Relaxed structures: P-3m1 SnS2(0001) on R3m InSe(0001)

4 cells of SnS2(0001) on 3 of InSe(0001), with [2-1-10] along [10-10]; the film is strained by −4.9% and −4.9% in the plane and +4.7% along its normal. The learned potential PET-MAD placed the film on the substrate, for up to three pairs of terminations. DFT then relaxed up to 6 Å on each side of the interface, with the rest of the substrate held and the rest of the film rigid, and the same atoms of each slab alone.

The interface (18 In, 32 S, 18 Se and 16 Sn atoms), relaxed in r2SCAN+rVV10:
84
Lattice="0 6.9663 0 -6.033 -3.4832 0 0 0 60.48" pbc="T T F"
Se -6.028 -3.477 6.636
Se -4.017 0.006 6.636
Se -2.006 3.489 6.636
In -6.028 -1.155 7.909
In -2.006 -1.155 7.909
In -4.017 2.328 7.909
In -2.011 -1.161 10.705
In -4.022 2.322 10.705
In 0 2.322 10.705
Se -4.022 0 11.975
Se 0 0 11.975
Se -2.011 3.483 11.975
Se -2.011 -1.161 15.08
Se -4.022 2.322 15.08
Se 0 2.322 15.08
In -4.022 -2.322 16.349
In -2.011 1.161 16.349
In 0 4.644 16.349
In -4.022 -2.322 19.137
In -2.011 1.161 19.137
In 0 4.644 19.137
Se -2.011 -1.161 20.408
Se -4.022 2.322 20.408
Se 0 2.322 20.408
Se -4.022 -2.322 23.512
Se -2.011 1.161 23.512
Se 0 4.644 23.512
In -6.032 -3.482 24.775
In -4.023 0 24.777
In -2.012 3.482 24.776
In -6.032 -3.482 27.557
In -4.026 -0.004 27.562
In -2.018 3.475 27.559
Se -2.012 1.15 28.826
Se -4.019 4.642 28.83
Se -0.011 4.646 28.818
S -5.186 -2.881 32.191
S -2.152 -1.135 32.18
S -5.157 0.595 32.196
S -2.152 2.361 32.193
Sn -3.155 0.607 33.715
Sn -0.143 2.348 33.725
Sn -3.162 4.092 33.71
Sn -0.143 5.828 33.713
S -4.16 -1.139 35.243
S -1.151 0.604 35.244
S -4.165 2.349 35.239
S -1.149 4.094 35.242
S -5.175 -2.88 38.361
S -2.159 -1.138 38.361
S -5.175 0.603 38.361
S -2.159 2.345 38.361
Sn -3.165 0.603 39.893
Sn -0.149 2.345 39.893
Sn -3.165 4.087 39.893
Sn -0.149 5.828 39.893
S -4.172 -1.139 41.422
S -1.156 0.602 41.422
S -4.172 2.344 41.422
S -1.156 4.085 41.422
S -5.175 -2.88 44.569
S -2.159 -1.138 44.569
S -5.175 0.603 44.569
S -2.159 2.345 44.569
Sn -3.165 0.603 46.101
Sn -0.149 2.345 46.101
Sn -3.165 4.087 46.101
Sn -0.149 5.828 46.101
S -4.172 -1.139 47.63
S -1.156 0.602 47.63
S -4.172 2.344 47.63
S -1.156 4.085 47.63
S -5.176 -2.888 50.782
S -2.16 -1.147 50.782
S -5.176 0.595 50.782
S -2.16 2.337 50.782
Sn -3.164 0.595 52.312
Sn -0.148 2.337 52.312
Sn -3.164 4.078 52.312
Sn -0.148 5.82 52.312
S -4.171 -1.148 53.841
S -1.155 0.594 53.841
S -4.171 2.335 53.841
S -1.155 4.077 53.841

The strained slab of P-3m1 SnS2(0001) alone (32 S and 16 Sn atoms), relaxed in r2SCAN+rVV10:
48
Lattice="0 6.9663 0 -6.033 -3.4832 0 0 0 35.84" pbc="T T F"
S -5.175 -2.879 7.075
S -2.159 -1.137 7.074
S -5.176 0.605 7.074
S -2.159 2.346 7.074
Sn -3.164 0.605 8.603
Sn -0.147 2.347 8.603
Sn -3.163 4.088 8.604
Sn -0.147 5.83 8.603
S -4.17 -1.139 10.133
S -1.154 0.603 10.133
S -4.171 2.344 10.134
S -1.153 4.086 10.133
S -5.176 -2.88 13.287
S -2.16 -1.139 13.287
S -5.176 0.603 13.287
S -2.16 2.345 13.287
Sn -3.166 0.603 14.818
Sn -0.149 2.345 14.818
Sn -3.166 4.086 14.818
Sn -0.149 5.828 14.818
S -4.173 -1.14 16.347
S -1.157 0.602 16.347
S -4.173 2.343 16.347
S -1.157 4.085 16.347
S -5.176 -2.88 19.494
S -2.16 -1.139 19.494
S -5.176 0.603 19.494
S -2.16 2.345 19.494
Sn -3.166 0.603 21.026
Sn -0.149 2.345 21.026
Sn -3.166 4.086 21.026
Sn -0.149 5.828 21.026
S -4.173 -1.14 22.555
S -1.157 0.602 22.555
S -4.173 2.343 22.555
S -1.157 4.085 22.555
S -5.177 -2.889 25.707
S -2.161 -1.147 25.707
S -5.177 0.595 25.707
S -2.161 2.336 25.707
Sn -3.165 0.595 27.238
Sn -0.149 2.336 27.238
Sn -3.165 4.078 27.238
Sn -0.149 5.819 27.238
S -4.172 -1.149 28.766
S -1.156 0.593 28.766
S -4.172 2.335 28.766
S -1.156 4.076 28.766
